Relaxed point defects in LuPd2Si2 (I4/mmm)

Each is one defect in a periodic cell, named by the atoms that it adds and removes. Nearby atoms may have rearranged, and its site needn't be the most stable one. Unless it was free, the lattice is the bulk crystal's, which may come from another functional.

One interstitial H atom (HLu2Pd4Si4), relaxed in r2SCAN with the lattice free:
11
Lattice="0.01 -0.0044 9.9459 2.0607 -2.0697 -14.9158 4.0688 4.0701 0.0023" pbc="T T T"
Lu 2.068 -2.062 -14.871
Si 2.053 -1.973 -11.095
Lu 4.091 0.018 -9.915
Si 2.063 -2.046 -8.793
Pd 2.053 -0.005 -7.406
H 4.08 1.637 -5.728
Pd 2.046 0.005 -2.534
Pd 4.083 2.034 -2.463
Si 2.038 2.034 1.192
Pd 4.092 2.064 2.474
Si 2.053 1.98 8.807
